Relaxed structures: Co(0001) on ZrO2(001) (baddeleyite structure)

The metal film is strained to fit the substrate, and the learned potential PET-MAD placed it. DFT then relaxed the substrate's upper half and the film's two nearest planes, with the rest of the film rigid.

The substrate's slab alone (48 O and 24 Zr atoms), relaxed in r2SCAN+rVV10:
72
Lattice="5.1307 5.2324 0 -10.2613 5.2324 0 0 0 28.362" pbc="T T F"
O -8.759 6.755 5.5
O -3.629 6.755 5.5
O 1.502 6.755 5.5
O -6.431 4.196 5.853
O -1.3 4.196 5.853
O 3.831 4.196 5.853
Zr -9.981 5.473 6.417
Zr -4.851 5.473 6.417
Zr 0.28 5.473 6.417
Zr -2.474 2.785 6.655
Zr 2.656 2.785 6.655
Zr -2.475 8.018 6.655
O -0.965 1.551 7.164
O -6.096 6.784 7.164
O -0.965 6.784 7.164
O -4.058 3.913 7.59
O 1.073 3.913 7.59
O -4.058 9.145 7.59
O -8.831 6.456 8.071
O -3.7 6.456 8.071
O 1.43 6.456 8.071
O -6.849 3.55 8.598
O -1.718 3.55 8.598
O 3.413 3.55 8.598
Zr -0.045 2.394 9.004
Zr -5.176 7.626 9.004
Zr -0.045 7.626 9.004
Zr -8.047 4.996 9.369
Zr -2.917 4.996 9.369
Zr 2.214 4.996 9.369
O -1.259 0.945 9.763
O -6.39 6.177 9.763
O -1.259 6.177 9.763
O -4.507 3.881 10.402
O 0.624 3.881 10.402
O -4.507 9.114 10.402
O 1.077 1.329 10.714
O -4.054 6.562 10.714
O 1.077 6.562 10.714
O -7.26 4.274 11.239
O -2.129 4.274 11.239
O 3.002 4.274 11.239
Zr -5.622 5.469 11.675
Zr -0.491 5.469 11.675
Zr 4.639 5.469 11.675
Zr -3.353 2.849 12.033
Zr 1.778 2.849 12.033
Zr -3.353 8.081 12.033
O -1.694 1.673 12.448
O -6.825 6.905 12.448
O -1.694 6.905 12.448
O -4.825 4.016 12.957
O 0.306 4.016 12.957
O -4.825 9.249 12.957
O 0.647 1.33 13.477
O -4.484 6.562 13.477
O 0.647 6.562 13.477
O -2.425 3.705 13.861
O 2.706 3.705 13.861
O -2.425 8.937 13.861
Zr -0.931 2.454 14.391
Zr -6.062 7.686 14.391
Zr -0.931 7.686 14.391
Zr -8.808 5.005 14.624
Zr -3.678 5.005 14.624
Zr 1.453 5.005 14.624
O -7.24 6.287 15.202
O -2.109 6.287 15.202
O 3.021 6.287 15.202
O -4.904 3.724 15.535
O 0.226 3.724 15.535
O -4.904 8.956 15.535

The strained film alone (60 Co atoms), relaxed in r2SCAN+rVV10:
60
Lattice="5.1307 5.2324 0 -10.2613 5.2324 0 0 0 28.362" pbc="T T F"
Co -0.284 1.841 17.815
Co -2.679 2.539 17.815
Co -5.073 3.236 17.815
Co 1.426 3.585 17.815
Co -7.467 3.934 17.815
Co -0.968 4.283 17.815
Co -3.363 4.981 17.815
Co 3.136 5.329 17.815
Co -5.757 5.678 17.815
Co 0.742 6.027 17.815
Co -8.151 6.376 17.815
Co -1.652 6.725 17.815
Co -4.047 7.422 17.815
Co -6.441 8.12 17.815
Co -4.731 9.864 17.815
Co -0.587 0.436 19.729
Co 1.124 2.18 19.729
Co -1.271 2.878 19.729
Co -3.665 3.575 19.729
Co 2.834 3.924 19.729
Co -6.059 4.273 19.729
Co 0.44 4.622 19.729
Co -8.454 4.971 19.729
Co -1.955 5.319 19.729
Co -4.349 6.017 19.729
Co 2.15 6.366 19.729
Co -6.743 6.715 19.729
Co -0.245 7.064 19.729
Co -2.639 7.761 19.729
Co -5.033 8.459 19.729
Co -0.289 1.841 21.759
Co -2.683 2.539 21.759
Co -5.077 3.237 21.759
Co 1.421 3.586 21.759
Co -7.472 3.934 21.759
Co -0.973 4.283 21.759
Co -3.367 4.981 21.759
Co 3.132 5.33 21.759
Co -5.762 5.679 21.759
Co 0.737 6.027 21.759
Co -8.156 6.376 21.759
Co -1.657 6.725 21.759
Co -4.051 7.423 21.759
Co -6.446 8.12 21.759
Co -4.735 9.864 21.759
Co -0.631 0.446 23.763
Co 1.079 2.19 23.763
Co -1.315 2.888 23.763
Co -3.709 3.586 23.763
Co 2.79 3.934 23.763
Co -6.104 4.283 23.763
Co 0.395 4.632 23.763
Co -8.498 4.981 23.763
Co -1.999 5.33 23.763
Co -4.393 6.027 23.763
Co 2.106 6.376 23.763
Co -6.788 6.725 23.763
Co -0.289 7.074 23.763
Co -2.683 7.771 23.763
Co -5.077 8.469 23.763
